Relaxed crystal structures

TiIrSi (Pnma), relaxed in PBE:
{"group": "Pnma", "cell": {"a": 6.274, "b": 3.875, "c": 7.244}, "sites": [["Ti", "4c", 0.0232, 0.25, 0.6797], ["Ir", "4c", 0.1565, 0.25, 0.0611], ["Si", "4c", 0.7717, 0.25, 0.1242]]}

TiOsSi (Ima2), relaxed in PBE:
{"group": "Ima2", "cell": {"a": 7.12, "b": 11.223, "c": 6.506}, "sites": [["Ti", "4b", 0.25, -0.0037, 0.668], ["Ti", "4b", 0.25, 0.7236, 0.5213], ["Ti", "4b", 0.25, 0.304, 0.5458], ["Os", "8c", 0.0362, 0.1268, 0.3756], ["Os", "4a", 0, 0, -0.0029], ["Si", "8c", 0.0069, 0.3327, 0.2471], ["Si", "4b", 0.25, 0.9675, 0.2588]]}

TiReSi (P-62m), relaxed in PBE:
{"group": "P-62m", "cell": {"a": 6.813, "c": 3.241}, "sites": [["Ti", "3f", 0.4025, 0, 0], ["Re", "3g", 0.7375, 0, 0.5], ["Si", "1a", 0, 0, 0], ["Si", "2d", "1/3", "2/3", 0.5]]}

TiOsSi (P-62m), relaxed in PBE:
{"group": "P-62m", "cell": {"a": 6.891, "c": 3.094}, "sites": [["Ti", "3f", 0.3941, 0, 0], ["Os", "3g", 0.7286, 0, 0.5], ["Si", "1a", 0, 0, 0], ["Si", "2d", "1/3", "2/3", 0.5]]}

Ti2TaOs3Si3 (Ima2), relaxed in PBE:
{"group": "Ima2", "cell": {"a": 7.202, "b": 11.23, "c": 6.486}, "sites": [["Ti", "4b", 0.25, -0.0044, 0.668], ["Ta", "4b", 0.25, 0.7211, 0.5252], ["Ti", "4b", 0.25, 0.3024, 0.5438], ["Os", "8c", 0.0339, 0.1268, 0.3728], ["Os", "4a", 0, 0, -0.0031], ["Si", "8c", 0.0099, 0.3344, 0.2462], ["Si", "4b", 0.25, 0.9714, 0.2559]]}

Ti2WOs3Si3 (Ima2), relaxed in PBE:
{"group": "Ima2", "cell": {"a": 7.131, "b": 11.281, "c": 6.43}, "sites": [["Ti", "4b", 0.25, -0.0024, 0.668], ["W", "4b", 0.25, 0.7159, 0.5481], ["Ti", "4b", 0.25, 0.3002, 0.5491], ["Os", "8c", 0.037, 0.1271, 0.3788], ["Os", "4a", 0, 0, -0.0037], ["Si", "8c", 0.0006, 0.3323, 0.2545], ["Si", "4b", 0.25, 0.9716, 0.2524]]}

Ti2WOs3Si3 (Ima2), relaxed in PBE:
{"group": "Ima2", "cell": {"a": 7.275, "b": 11.14, "c": 6.433}, "sites": [["Ti", "4b", 0.25, -0.0017, 0.668], ["Ti", "4b", 0.25, 0.7263, 0.5084], ["W", "4b", 0.25, 0.3074, 0.5387], ["Os", "8c", 0.0383, 0.1249, 0.3696], ["Os", "4a", 0, 0, -0.0035], ["Si", "8c", 0.0053, 0.3337, 0.2426], ["Si", "4b", 0.25, 0.9625, 0.2522]]}

Ti4Os7Si6 (Im-3m), relaxed in PBE:
{"group": "Im-3m", "cell": {"a": 7.904}, "sites": [["Ti", "8c", 0.25, 0.25, 0.25], ["Os", "12d", 0.25, 0, 0.5], ["Os", "2a", 0, 0, 0], ["Si", "12e", 0.3049, 0, 0]]}

Ti2WOs3Si3 (Cm), relaxed in PBE:
{"group": "Im", "cell": {"a": 6.479, "b": 7.05, "c": 11.309, "beta": 89.34}, "sites": [["W", "2a", 0.518, 0, 0.722], ["W", "2a", 0.0167, 0, 0.792], ["Ti", "2a", 0.6401, 0, 1.0018], ["Ti", "2a", 0.1279, 0, 0.5084], ["Ti", "2a", 0.5296, 0, 0.2971], ["Ti", "2a", 0.0117, 0, 0.1961], ["Si", "2a", 0.2048, 0, 0.9779], ["Si", "2a", 0.7387, 0, 0.5354], ["Os", "4b", 0.3498, 0.2114, 0.1285], ["Os", "4b", 0.3487, 0.2851, 0.8736], ["Os", "4b", 0.9641, 0.2773, -0.0004], ["Si", "4b", 0.2241, 0.2445, 0.3339], ["Si", "4b", 0.2232, 0.2478, 0.6689]]}

Ti3W2Si3 (P63/mcm), relaxed in PBE:
{"group": "P6_3/mcm", "cell": {"a": 7.415, "c": 5.144}, "sites": [["W", "4d", "1/3", "2/3", 0], ["Ti", "6g", 0.2491, 0, 0.25], ["Si", "6g", 0.6081, 0, 0.25]]}

Ti2W2Os2Si3 (Ima2), relaxed in PBE:
{"group": "Ima2", "cell": {"a": 6.836, "b": 11.522, "c": 6.642}, "sites": [["Ti", "4b", 0.25, -0.0028, 0.668], ["W", "4b", 0.25, 0.7055, 0.5457], ["Ti", "4b", 0.25, 0.3078, 0.5434], ["Os", "8c", 0.0342, 0.1306, 0.3785], ["W", "4a", 0, 0, -0.0033], ["Si", "8c", 0.0035, 0.3302, 0.2455], ["Si", "4b", 0.25, 0.9748, 0.2727]]}

Ti2W2Os2Si3 (Ima2), relaxed in PBE:
{"group": "Ima2", "cell": {"a": 6.966, "b": 11.38, "c": 6.655}, "sites": [["Ti", "4b", 0.25, -0.0043, 0.668], ["Ti", "4b", 0.25, 0.715, 0.5209], ["W", "4b", 0.25, 0.3125, 0.5365], ["Os", "8c", 0.0423, 0.1278, 0.3745], ["W", "4a", 0, 0, 0.0028], ["Si", "8c", 0.0064, 0.3315, 0.2403], ["Si", "4b", 0.25, 0.9625, 0.2771]]}

Ti4W3Os5Si6 (C2), relaxed in PBE:
{"group": "I2", "cell": {"a": 11.178, "b": 6.672, "c": 6.998, "beta": 89.64}, "sites": [["W", "4c", 0.9925, 0.668, 0.2253], ["Ti", "4c", 0.719, 0.5227, 0.259], ["Ti", "4c", 0.3106, 0.5437, 0.2543], ["Os", "4c", 0.1305, 0.3751, 0.0371], ["Os", "4c", 0.1267, 0.3845, 0.4605], ["W", "2a", 0, 1.0008, 0], ["Os", "2b", 0.5, 0.5086, 0], ["Si", "4c", 0.3398, 0.2495, 0.0088], ["Si", "4c", 0.3254, 0.2409, 0.4896], ["Si", "4c", 0.9647, 0.2759, 0.252]]}

Ti5W2Os5Si6 (P1), relaxed in PBE:
{"group": "P1", "cell": {"a": 6.97, "b": 7.413, "c": 6.641, "alpha": 63.58, "beta": 89.91, "gamma": 61.72}, "sites": [["W", "1a", 0.243, 0.99, 0.673], ["Ti", "1a", 0.7443, 0.0102, 0.6604], ["Ti", "1a", 0.5331, 0.436, 0.8039], ["Ti", "1a", 0.4597, 0.5637, 0.2436], ["Ti", "1a", 0.9382, 0.6218, 0.2307], ["Ti", "1a", 0.0511, 0.3879, 0.8496], ["Os", "1a", 0.9057, 0.2586, 0.2487], ["Os", "1a", 0.0859, 0.7448, 0.5058], ["Os", "1a", 0.6608, 0.7486, 0.5052], ["Os", "1a", 0.3303, 0.258, 0.2484], ["W", "1a", 0.0041, 0.0015, 0.9975], ["Os", "1a", 0.4959, 0.0006, 1.0018], ["Si", "1a", 0.6692, 0.6677, 0.9136], ["Si", "1a", 0.3195, 0.3352, 0.5793], ["Si", "1a", 0.832, 0.3435, 0.5708], ["Si", "1a", 0.1569, 0.6616, 0.9112], ["Si", "1a", 0.2816, 0.9341, 0.3056], ["Si", "1a", 0.7116, 0.0698, 0.2338]]}
